Relaxed structures from a DFT study of Pt on Ir's site at the 1/2⟨110⟩ edge dislocation in Ir (Fm-3m)

They can include metastable forms and reference structures, such as a clean host or a free molecule. Learned potentials proposed many of the starting structures, and made any amorphous part.

The defect in the dipole's cell (Ir743Pt), relaxed in PBEsol with the first 504 atoms held:
744
Lattice="42.242 0 0 0.0701 26.5451 2.3458 0 0 9.383" pbc="T T T"
Ir 19.674 1.133 0.743
Ir 2.668 1.22 0.73
Ir 16.853 1.278 0.72
Ir 5.489 1.352 0.706
Ir 8.315 1.439 0.677
Ir 11.181 1.449 0.669
Ir 14.026 1.4 0.69
Ir 28.224 7.383 0.734
Ir 30.926 7.353 0.733
Ir 33.63 7.372 0.733
Ir 36.332 7.435 0.734
Ir 25.526 7.457 0.736
Ir 39.026 7.532 0.736
Ir 22.84 7.565 0.741
Ir 41.702 7.654 0.747
Ir 33.708 0.748 0.805
Ir 36.507 0.834 0.788
Ir 39.303 0.955 0.769
Ir 42.103 1.085 0.75
Ir 20.177 7.7 0.76
Ir 2.107 7.796 0.775
Ir 17.555 7.863 0.803
Ir 4.707 7.96 0.83
Ir 7.276 8.044 0.896
Ir 9.841 8.022 0.949
Ir 12.414 8.031 0.931
Ir 14.977 8.009 0.867
Ir 6.8 3.602 1.431
Ir 9.733 3.622 1.377
Ir 12.665 3.618 1.392
Ir 26.747 3.003 1.547
Ir 23.969 3.109 1.533
Ir 37.836 3.08 1.538
Ir 21.181 3.238 1.515
Ir 40.616 3.198 1.523
Ir 1.162 3.329 1.503
Ir 18.383 3.382 1.49
Ir 3.962 3.468 1.474
Ir 15.565 3.534 1.456
Ir 34.949 9.616 1.505
Ir 37.622 9.698 1.511
Ir 40.283 9.813 1.522
Ir 0.686 9.95 1.541
Ir 40.096 16.521 1.542
Ir 29.52 2.937 1.554
Ir 32.292 2.931 1.555
Ir 35.063 2.984 1.55
Ir 18.97 10.005 1.554
Ir 3.313 10.1 1.57
Ir 5.931 10.223 1.606
Ir 13.737 10.248 1.623
Ir 16.351 10.158 1.589
Ir 8.541 10.271 1.633
Ir 11.137 10.272 1.638
Ir 0.492 16.664 1.564
Ir 3.149 16.787 1.577
Ir 5.818 16.881 1.584
Ir 8.494 16.936 1.588
Ir 11.169 16.945 1.59
Ir 13.844 16.908 1.586
Ir 8.284 5.759 2.011
Ir 11.192 5.761 1.983
Ir 14.15 5.728 2.069
Ir 17.116 5.632 2.23
Ir 5.264 5.703 2.182
Ir 30.916 5.138 2.314
Ir 25.435 5.249 2.306
Ir 28.178 5.171 2.312
Ir 33.652 5.159 2.313
Ir 36.393 5.227 2.308
Ir 39.138 5.327 2.3
Ir 22.684 5.359 2.296
Ir 41.892 5.447 2.288
Ir 19.923 5.49 2.277
Ir 2.424 5.579 2.26
Ir 36.253 11.873 2.282
Ir 38.904 11.98 2.296
Ir 41.544 12.115 2.315
Ir 1.937 12.261 2.339
Ir 38.68 18.671 2.3
Ir 41.312 18.822 2.337
Ir 40.864 25.39 2.347
Ir 1.424 25.523 2.329
Ir 4.221 25.648 2.309
Ir 18.241 25.573 2.321
Ir 7.017 25.749 2.291
Ir 15.44 25.696 2.301
Ir 9.823 25.798 2.282
Ir 12.638 25.779 2.285
Ir 17.726 12.317 2.352
Ir 4.569 12.395 2.368
Ir 15.094 12.433 2.383
Ir 7.204 12.476 2.398
Ir 9.835 12.503 2.415
Ir 12.462 12.49 2.409
Ir 1.739 18.95 2.353
Ir 4.428 19.056 2.357
Ir 7.128 19.131 2.358
Ir 15.235 19.091 2.356
Ir 9.832 19.166 2.358
Ir 12.534 19.152 2.358
Ir 38.052 25.254 2.368
Ir 6.901 1.404 3.036
Ir 12.611 1.437 3.022
Ir 9.741 1.451 3.015
Ir 35.109 0.785 3.143
Ir 37.904 0.892 3.124
Ir 40.702 1.019 3.105
Ir 21.08 1.062 3.099
Ir 1.263 1.153 3.086
Ir 18.266 1.205 3.077
Ir 4.078 1.289 3.065
Ir 15.44 1.345 3.052
Ir 26.874 7.415 3.08
Ir 29.575 7.362 3.079
Ir 32.278 7.357 3.079
Ir 34.981 7.399 3.079
Ir 24.181 7.507 3.083
Ir 37.68 7.48 3.08
Ir 21.505 7.63 3.094
Ir 40.367 7.59 3.086
Ir 0.788 7.722 3.104
Ir 18.86 7.777 3.123
Ir 3.413 7.877 3.145
Ir 37.529 14.145 3.074
Ir 40.161 14.284 3.102
Ir 0.554 14.429 3.126
Ir 3.196 14.561 3.144
Ir 16.465 14.604 3.149
Ir 0.226 21.094 3.146
Ir 2.979 21.211 3.135
Ir 5.723 21.307 3.128
Ir 13.938 21.339 3.125
Ir 8.463 21.368 3.123
Ir 11.2 21.38 3.123
Ir 16.264 7.949 3.179
Ir 5.994 8.019 3.209
Ir 13.695 8.034 3.247
Ir 5.849 14.661 3.157
Ir 8.505 14.715 3.168
Ir 11.159 14.723 3.171
Ir 13.813 14.687 3.163
Ir 39.701 20.963 3.17
Ir 8.557 8.041 3.273
Ir 11.129 8.018 3.297
Ir 8.262 3.624 3.741
Ir 11.193 3.619 3.722
Ir 19.783 3.308 3.849
Ir 2.56 3.398 3.836
Ir 5.374 3.54 3.803
Ir 16.979 3.456 3.82
Ir 14.134 3.597 3.773
Ir 33.611 9.59 3.849
Ir 30.906 2.926 3.9
Ir 28.134 2.964 3.897
Ir 33.677 2.951 3.899
Ir 36.449 3.028 3.89
Ir 25.36 3.052 3.886
Ir 39.225 3.137 3.877
Ir 22.576 3.172 3.871
Ir 42.009 3.262 3.859
Ir 36.286 9.652 3.853
Ir 38.954 9.752 3.861
Ir 20.285 9.927 3.886
Ir 41.608 9.879 3.876
Ir 2.001 10.024 3.9
Ir 17.659 10.085 3.916
Ir 4.623 10.17 3.934
Ir 38.783 16.446 3.872
Ir 41.413 16.594 3.9
Ir 1.818 16.728 3.917
Ir 4.482 16.838 3.927
Ir 7.156 16.914 3.933
Ir 9.832 16.946 3.935
Ir 12.507 16.933 3.934
Ir 15.18 16.873 3.929
Ir 40.962 23.214 3.93
Ir 1.507 23.342 3.911
Ir 4.286 23.459 3.897
Ir 7.058 23.548 3.886
Ir 15.374 23.501 3.892
Ir 9.83 23.593 3.882
Ir 12.601 23.575 3.884
Ir 15.043 10.213 3.953
Ir 7.238 10.257 3.968
Ir 9.84 10.274 3.984
Ir 12.435 10.265 3.979
Ir 38.165 23.075 3.957
Ir 9.744 5.763 4.33
Ir 6.777 5.737 4.43
Ir 12.648 5.752 4.35
Ir 15.676 5.691 4.517
Ir 24.061 5.301 4.647
Ir 37.765 5.274 4.65
Ir 21.305 5.423 4.634
Ir 40.514 5.385 4.641
Ir 1.031 5.513 4.623
Ir 3.833 5.646 4.58
Ir 18.526 5.561 4.604
Ir 37.58 11.921 4.634
Ir 5.619 25.703 4.646
Ir 14.04 25.745 4.637
Ir 8.418 25.781 4.63
Ir 11.232 25.798 4.628
Ir 29.547 5.148 4.66
Ir 32.284 5.142 4.66
Ir 26.807 5.205 4.655
Ir 35.022 5.188 4.657
Ir 40.225 12.045 4.651
Ir 0.62 12.187 4.672
Ir 3.253 12.332 4.699
Ir 5.886 12.443 4.729
Ir 16.41 12.382 4.713
Ir 13.778 12.468 4.744
Ir 39.99 18.75 4.668
Ir 0.401 18.888 4.692
Ir 3.081 19.006 4.701
Ir 5.777 19.098 4.703
Ir 13.885 19.127 4.703
Ir 8.48 19.154 4.704
Ir 11.183 19.165 4.704
Ir 36.641 25.188 4.726
Ir 39.46 25.323 4.703
Ir 42.266 25.457 4.684
Ir 2.823 25.587 4.665
Ir 16.84 25.638 4.656
Ir 8.52 12.495 4.755
Ir 11.148 12.501 4.761
Ir 19.675 1.132 5.434
Ir 42.103 1.085 5.442
Ir 2.668 1.22 5.422
Ir 16.853 1.279 5.411
Ir 5.489 1.353 5.398
Ir 8.315 1.439 5.369
Ir 11.181 1.449 5.36
Ir 14.027 1.4 5.381
Ir 28.224 7.383 5.425
Ir 30.926 7.353 5.424
Ir 33.63 7.372 5.425
Ir 36.332 7.435 5.425
Ir 25.526 7.457 5.427
Ir 39.026 7.532 5.428
Ir 22.84 7.565 5.433
Ir 41.702 7.653 5.439
Ir 38.845 14.211 5.434
Ir 33.708 0.748 5.496
Ir 36.507 0.834 5.479
Ir 39.303 0.955 5.46
Ir 20.177 7.7 5.451
Ir 2.107 7.796 5.467
Ir 17.555 7.863 5.494
Ir 4.706 7.96 5.521
Ir 41.478 14.357 5.46
Ir 1.874 14.498 5.481
Ir 4.521 14.617 5.497
Ir 7.177 14.694 5.509
Ir 9.832 14.725 5.517
Ir 12.485 14.711 5.514
Ir 15.139 14.652 5.502
Ir 38.296 20.897 5.538
Ir 41.089 21.03 5.501
Ir 1.604 21.155 5.486
Ir 4.352 21.263 5.477
Ir 7.094 21.343 5.471
Ir 15.309 21.3 5.474
Ir 9.832 21.38 5.468
Ir 12.568 21.366 5.469
Ir 7.276 8.044 5.588
Ir 9.841 8.022 5.641
Ir 12.414 8.031 5.622
Ir 14.977 8.009 5.559
Ir 15.564 3.534 6.148
Ir 6.8 3.602 6.122
Ir 9.733 3.622 6.068
Ir 12.665 3.618 6.084
Ir 29.52 2.937 6.245
Ir 32.292 2.931 6.246
Ir 26.747 3.003 6.238
Ir 35.063 2.984 6.241
Ir 23.969 3.109 6.225
Ir 37.836 3.08 6.229
Ir 21.181 3.238 6.207
Ir 40.616 3.198 6.214
Ir 1.162 3.329 6.194
Ir 18.384 3.381 6.181
Ir 3.962 3.468 6.166
Ir 34.949 9.616 6.197
Ir 37.622 9.698 6.203
Ir 40.283 9.813 6.213
Ir 0.686 9.95 6.232
Ir 18.97 10.005 6.245
Ir 40.096 16.521 6.234
Ir 2.897 23.403 6.249
Ir 16.763 23.449 6.244
Ir 5.673 23.508 6.236
Ir 13.988 23.544 6.232
Ir 8.444 23.577 6.229
Ir 11.215 23.592 6.228
Ir 3.313 10.1 6.262
Ir 5.931 10.223 6.298
Ir 13.737 10.248 6.314
Ir 16.351 10.158 6.28
Ir 8.541 10.271 6.324
Ir 11.137 10.272 6.33
Ir 0.492 16.664 6.256
Ir 3.149 16.787 6.269
Ir 5.818 16.881 6.276
Ir 8.494 16.936 6.28
Ir 11.169 16.945 6.281
Ir 13.844 16.908 6.277
Ir 39.565 23.145 6.288
Ir 0.115 23.28 6.266
Ir 8.284 5.759 6.702
Ir 11.192 5.761 6.675
Ir 14.15 5.728 6.76
Ir 17.116 5.632 6.922
Ir 5.264 5.703 6.873
Ir 30.916 5.138 7.006
Ir 25.435 5.249 6.998
Ir 28.178 5.17 7.004
Ir 33.652 5.159 7.005
Ir 36.393 5.227 7
Ir 39.138 5.327 6.992
Ir 22.684 5.359 6.987
Ir 41.892 5.447 6.98
Ir 19.923 5.49 6.968
Ir 2.424 5.579 6.952
Ir 36.253 11.873 6.973
Ir 38.904 11.98 6.988
Ir 41.544 12.115 7.006
Ir 1.936 12.261 7.031
Ir 17.726 12.317 7.043
Ir 38.68 18.671 6.992
Ir 41.312 18.822 7.029
Ir 1.739 18.95 7.044
Ir 4.428 19.056 7.048
Ir 7.128 19.131 7.049
Ir 15.235 19.091 7.048
Ir 9.832 19.166 7.05
Ir 12.534 19.152 7.049
Ir 40.864 25.39 7.039
Ir 1.424 25.523 7.02
Ir 4.221 25.648 7.001
Ir 18.241 25.573 7.013
Ir 7.017 25.749 6.983
Ir 15.441 25.696 6.992
Ir 9.823 25.798 6.973
Ir 12.638 25.779 6.977
Ir 4.569 12.395 7.059
Ir 15.094 12.433 7.075
Ir 7.204 12.476 7.089
Ir 9.835 12.503 7.106
Ir 12.462 12.49 7.101
Ir 38.052 25.254 7.06
Ir 15.44 1.345 7.743
Ir 6.901 1.405 7.728
Ir 12.611 1.437 7.714
Ir 9.741 1.451 7.706
Ir 35.109 0.785 7.834
Ir 37.904 0.892 7.816
Ir 40.702 1.019 7.797
Ir 21.08 1.062 7.791
Ir 1.264 1.153 7.778
Ir 18.266 1.205 7.769
Ir 4.078 1.289 7.756
Ir 26.874 7.415 7.772
Ir 29.575 7.362 7.77
Ir 32.278 7.357 7.77
Ir 34.981 7.399 7.771
Ir 24.181 7.507 7.775
Ir 37.68 7.48 7.772
Ir 21.505 7.63 7.786
Ir 40.367 7.59 7.777
Ir 0.788 7.722 7.796
Ir 18.86 7.777 7.815
Ir 3.413 7.877 7.837
Ir 37.529 14.145 7.766
Ir 40.161 14.284 7.794
Ir 0.554 14.429 7.817
Ir 3.196 14.561 7.835
Ir 16.465 14.604 7.841
Ir 5.849 14.661 7.849
Ir 0.226 21.094 7.838
Ir 2.979 21.211 7.827
Ir 5.723 21.307 7.819
Ir 13.938 21.339 7.817
Ir 8.463 21.368 7.815
Ir 11.2 21.38 7.814
Ir 16.264 7.949 7.87
Ir 5.994 8.019 7.9
Ir 13.695 8.034 7.938
Ir 8.505 14.715 7.86
Ir 11.159 14.723 7.863
Ir 13.813 14.687 7.855
Ir 39.701 20.963 7.862
Ir 8.558 8.041 7.964
Ir 11.129 8.018 7.988
Ir 8.262 3.625 8.433
Ir 11.194 3.619 8.413
Ir 19.783 3.308 8.541
Ir 2.56 3.398 8.527
Ir 5.374 3.54 8.494
Ir 16.979 3.456 8.511
Ir 14.134 3.597 8.465
Ir 33.611 9.59 8.54
Ir 36.286 9.652 8.545
Ir 30.906 2.926 8.592
Ir 28.134 2.964 8.589
Ir 33.677 2.951 8.591
Ir 36.449 3.028 8.582
Ir 25.359 3.052 8.578
Ir 39.225 3.137 8.568
Ir 22.576 3.172 8.562
Ir 42.009 3.262 8.551
Ir 38.954 9.752 8.553
Ir 20.285 9.927 8.577
Ir 41.608 9.879 8.567
Ir 2.001 10.024 8.591
Ir 17.659 10.085 8.608
Ir 4.623 10.17 8.625
Ir 15.043 10.213 8.644
Ir 38.783 16.446 8.564
Ir 41.413 16.594 8.592
Ir 1.818 16.728 8.609
Ir 4.482 16.838 8.619
Ir 7.156 16.914 8.624
Ir 9.832 16.946 8.627
Ir 12.507 16.933 8.625
Ir 15.18 16.873 8.62
Ir 38.165 23.075 8.649
Ir 40.962 23.214 8.622
Ir 1.507 23.342 8.603
Ir 4.286 23.459 8.588
Ir 7.058 23.548 8.577
Ir 15.374 23.501 8.583
Ir 9.83 23.593 8.574
Ir 12.601 23.575 8.575
Ir 7.238 10.257 8.659
Ir 9.84 10.274 8.675
Ir 12.435 10.265 8.671
Ir 9.744 5.764 9.022
Ir 12.648 5.752 9.041
Ir 6.776 5.737 9.122
Ir 15.676 5.691 9.209
Ir 26.807 5.205 9.347
Ir 35.022 5.188 9.348
Ir 24.061 5.301 9.339
Ir 37.765 5.274 9.342
Ir 21.305 5.423 9.326
Ir 40.515 5.385 9.332
Ir 1.031 5.513 9.315
Ir 3.833 5.646 9.271
Ir 18.526 5.561 9.295
Ir 37.58 11.921 9.326
Ir 40.225 12.045 9.342
Ir 16.84 25.638 9.348
Ir 5.619 25.703 9.337
Ir 14.04 25.745 9.329
Ir 8.418 25.781 9.322
Ir 11.232 25.798 9.319
Ir 29.547 5.148 9.351
Ir 32.284 5.142 9.352
Ir 0.62 12.187 9.363
Ir 3.253 12.332 9.39
Ir 5.886 12.443 9.421
Ir 16.41 12.382 9.404
Ir 8.52 12.495 9.446
Ir 13.777 12.468 9.436
Ir 39.99 18.75 9.36
Ir 0.401 18.888 9.384
Ir 3.081 19.006 9.393
Ir 5.777 19.098 9.395
Ir 13.885 19.127 9.395
Ir 8.48 19.154 9.395
Ir 11.183 19.165 9.395
Ir 36.641 25.188 9.417
Ir 39.46 25.323 9.395
Ir 42.266 25.457 9.375
Ir 2.823 25.587 9.356
Ir 11.148 12.501 9.452
Ir 38.845 14.211 10.126
Ir 41.478 14.357 10.152
Ir 1.874 14.498 10.172
Ir 4.521 14.617 10.188
Ir 7.177 14.694 10.201
Ir 9.832 14.725 10.209
Ir 12.485 14.711 10.206
Ir 15.139 14.652 10.194
Ir 38.296 20.897 10.23
Ir 41.089 21.03 10.192
Ir 1.604 21.155 10.178
Ir 4.352 21.263 10.168
Ir 7.094 21.343 10.162
Ir 15.309 21.3 10.166
Ir 9.832 21.38 10.16
Ir 12.568 21.366 10.161
Ir 2.897 23.403 10.941
Ir 16.763 23.449 10.936
Ir 5.673 23.508 10.928
Ir 13.988 23.544 10.924
Ir 8.444 23.577 10.92
Ir 11.215 23.592 10.92
Ir 39.565 23.145 10.979
Ir 0.115 23.28 10.957
Ir 30.897 0.72 0.809
Ir 28.087 0.764 0.801
Ir 25.285 0.862 0.784
Ir 22.481 0.994 0.764
Ir 26.924 9.633 1.507
Ir 29.598 9.581 1.502
Ir 32.273 9.575 1.502
Ir 24.257 9.727 1.515
Ir 21.604 9.854 1.529
Ir 32.251 16.245 1.454
Ir 27.048 16.276 1.491
Ir 29.653 16.253 1.453
Ir 34.856 16.272 1.474
Ir 24.437 16.41 1.513
Ir 37.472 16.372 1.509
Ir 21.812 16.565 1.547
Ir 19.172 16.71 1.567
Ir 16.514 16.827 1.579
Ir 30.958 18.503 2.137
Ir 28.392 18.478 2.192
Ir 33.528 18.473 2.174
Ir 36.093 18.518 2.239
Ir 28.289 11.821 2.272
Ir 30.943 11.794 2.265
Ir 33.597 11.81 2.27
Ir 25.635 11.895 2.286
Ir 22.989 12.016 2.301
Ir 20.355 12.164 2.324
Ir 25.816 18.544 2.266
Ir 23.232 18.714 2.306
Ir 20.596 18.867 2.34
Ir 21.048 25.434 2.341
Ir 17.926 18.994 2.352
Ir 29.524 25.079 2.417
Ir 32.396 25.071 2.419
Ir 35.229 25.132 2.395
Ir 26.69 25.157 2.391
Ir 23.863 25.291 2.364
Ir 29.635 14.024 3.026
Ir 32.262 14.018 3.024
Ir 27.004 14.072 3.048
Ir 34.894 14.053 3.043
Ir 26.685 0.806 3.139
Ir 23.885 0.925 3.119
Ir 24.371 14.177 3.08
Ir 21.742 14.329 3.11
Ir 19.109 14.479 3.132
Ir 19.435 21.14 3.143
Ir 16.682 21.254 3.132
Ir 29.49 0.734 3.153
Ir 32.305 0.726 3.154
Ir 36.88 20.834 3.232
Ir 25.019 20.869 3.227
Ir 22.2 21.005 3.165
Ir 28.007 20.785 3.386
Ir 33.872 20.766 3.406
Ir 30.951 20.759 3.451
Ir 30.936 9.573 3.847
Ir 30.955 16.246 3.797
Ir 25.743 16.337 3.845
Ir 28.356 16.261 3.813
Ir 33.552 16.252 3.807
Ir 36.164 16.313 3.836
Ir 28.261 9.601 3.85
Ir 25.59 9.675 3.857
Ir 22.928 9.787 3.867
Ir 23.125 16.485 3.878
Ir 20.495 16.641 3.904
Ir 17.845 16.773 3.92
Ir 20.944 23.258 3.926
Ir 18.154 23.39 3.906
Ir 29.485 22.902 4.049
Ir 35.337 22.936 3.995
Ir 26.571 22.965 3.991
Ir 23.741 23.114 3.954
Ir 32.417 22.896 4.054
Ir 29.67 18.492 4.499
Ir 32.246 18.493 4.491
Ir 29.616 11.802 4.613
Ir 32.269 11.797 4.612
Ir 34.925 11.836 4.621
Ir 26.962 11.857 4.622
Ir 24.311 11.951 4.639
Ir 27.109 18.5 4.556
Ir 34.809 18.48 4.551
Ir 24.537 18.624 4.622
Ir 37.382 18.587 4.618
Ir 21.671 12.087 4.658
Ir 19.04 12.241 4.683
Ir 21.921 18.794 4.672
Ir 19.265 18.933 4.693
Ir 16.582 19.046 4.701
Ir 25.277 25.218 4.722
Ir 22.454 25.363 4.698
Ir 19.644 25.504 4.677
Ir 28.105 25.107 4.752
Ir 30.959 25.069 4.767
Ir 33.817 25.09 4.755
Ir 28.32 14.041 5.381
Ir 30.948 14.018 5.367
Ir 33.577 14.03 5.377
Ir 25.687 14.117 5.41
Ir 36.212 14.091 5.404
Ir 23.056 14.251 5.44
Ir 30.899 0.721 5.501
Ir 28.087 0.763 5.493
Ir 25.285 0.862 5.476
Ir 22.483 0.992 5.455
Ir 20.426 14.406 5.467
Ir 17.788 14.546 5.487
Ir 23.604 20.934 5.533
Ir 20.815 21.074 5.498
Ir 18.058 21.2 5.483
Ir 26.503 20.819 5.651
Ir 35.397 20.793 5.661
Ir 29.503 20.769 5.779
Ir 32.399 20.757 5.792
Ir 32.252 16.246 6.145
Ir 29.657 16.252 6.148
Ir 26.924 9.632 6.199
Ir 29.599 9.581 6.194
Ir 32.273 9.575 6.193
Ir 24.256 9.727 6.206
Ir 21.604 9.853 6.221
Ir 27.051 16.295 6.175
Ir 34.857 16.272 6.165
Ir 24.435 16.407 6.207
Ir 37.473 16.372 6.2
Ir 21.812 16.566 6.239
Ir 19.172 16.711 6.259
Ir 16.514 16.827 6.271
Ir 25.151 23.036 6.314
Ir 36.758 23.005 6.319
Ir 22.343 23.186 6.283
Ir 19.548 23.326 6.261
Ir 28.019 22.917 6.37
Ir 30.956 22.902 6.405
Ir 33.89 22.898 6.374
Ir 28.398 18.496 6.848
Ir 30.962 18.503 6.828
Ir 25.823 18.545 6.925
Ir 33.53 18.475 6.864
Ir 36.094 18.518 6.931
Ir 28.289 11.82 6.963
Ir 30.941 11.797 6.957
Ir 33.597 11.81 6.962
Ir 25.635 11.893 6.976
Ir 22.991 12.021 6.994
Ir 20.355 12.163 7.015
Ir 23.237 18.714 6.997
Ir 20.598 18.867 7.03
Ir 17.926 18.994 7.044
Ir 21.048 25.434 7.033
Ir 29.526 25.08 7.109
Ir 32.397 25.071 7.11
Ir 35.229 25.132 7.086
Ir 26.69 25.157 7.081
Ir 23.865 25.289 7.055
Ir 29.634 14.028 7.718
Ir 32.263 14.018 7.715
Ir 27.003 14.069 7.739
Ir 34.894 14.053 7.735
Ir 29.49 0.734 7.844
Ir 32.306 0.727 7.846
Ir 26.685 0.807 7.831
Ir 23.884 0.925 7.811
Ir 24.372 14.178 7.771
Ir 21.741 14.329 7.801
Ir 19.109 14.479 7.824
Ir 19.436 21.139 7.835
Ir 16.682 21.254 7.824
Ir 36.878 20.834 7.925
Ir 25.022 20.859 7.916
Ir 22.202 21.005 7.858
Ir 28.03 20.812 8.072
Ir 30.942 20.756 8.145
Ir 33.875 20.767 8.096
Ir 28.261 9.601 8.542
Ir 30.936 9.573 8.538
Ir 25.589 9.674 8.548
Ir 30.956 16.246 8.49
Ir 25.737 16.315 8.531
Ir 28.357 16.253 8.497
Ir 33.553 16.252 8.498
Ir 36.164 16.313 8.528
Ir 22.928 9.787 8.558
Ir 23.125 16.487 8.569
Ir 20.494 16.641 8.596
Ir 17.845 16.773 8.612
Ir 23.744 23.112 8.643
Ir 20.945 23.258 8.617
Ir 18.154 23.39 8.598
Ir 29.502 22.91 8.746
Ir 32.413 22.895 8.746
Ir 35.338 22.936 8.686
Ir 26.566 22.965 8.679
Pt 27.115 18.53 9.247
Ir 29.686 18.487 9.188
Ir 32.246 18.491 9.183
Ir 34.81 18.48 9.243
Ir 29.616 11.801 9.304
Ir 32.269 11.796 9.304
Ir 34.925 11.836 9.313
Ir 24.31 11.949 9.33
Ir 26.961 11.853 9.315
Ir 21.671 12.088 9.349
Ir 24.525 18.62 9.32
Ir 37.384 18.587 9.309
Ir 19.04 12.241 9.374
Ir 21.923 18.794 9.363
Ir 19.266 18.933 9.385
Ir 16.58 19.047 9.392
Ir 28.103 25.107 9.442
Ir 33.816 25.09 9.446
Ir 25.276 25.22 9.413
Ir 22.454 25.363 9.389
Ir 19.644 25.504 9.368
Ir 30.961 25.072 9.461
Ir 28.32 14.039 10.072
Ir 30.949 14.016 10.059
Ir 33.577 14.03 10.068
Ir 25.686 14.114 10.102
Ir 36.212 14.091 10.096
Ir 23.056 14.251 10.133
Ir 20.426 14.406 10.159
Ir 17.788 14.546 10.179
Ir 23.61 20.935 10.226
Ir 20.814 21.074 10.189
Ir 18.056 21.2 10.174
Ir 26.471 20.842 10.339
Ir 35.392 20.793 10.355
Ir 29.491 20.759 10.476
Ir 32.4 20.757 10.481
Ir 25.152 23.041 11.01
Ir 36.757 23.004 11.01
Ir 22.343 23.187 10.975
Ir 19.548 23.326 10.952
Ir 28.017 22.917 11.057
Ir 30.952 22.899 11.1
Ir 33.889 22.899 11.065
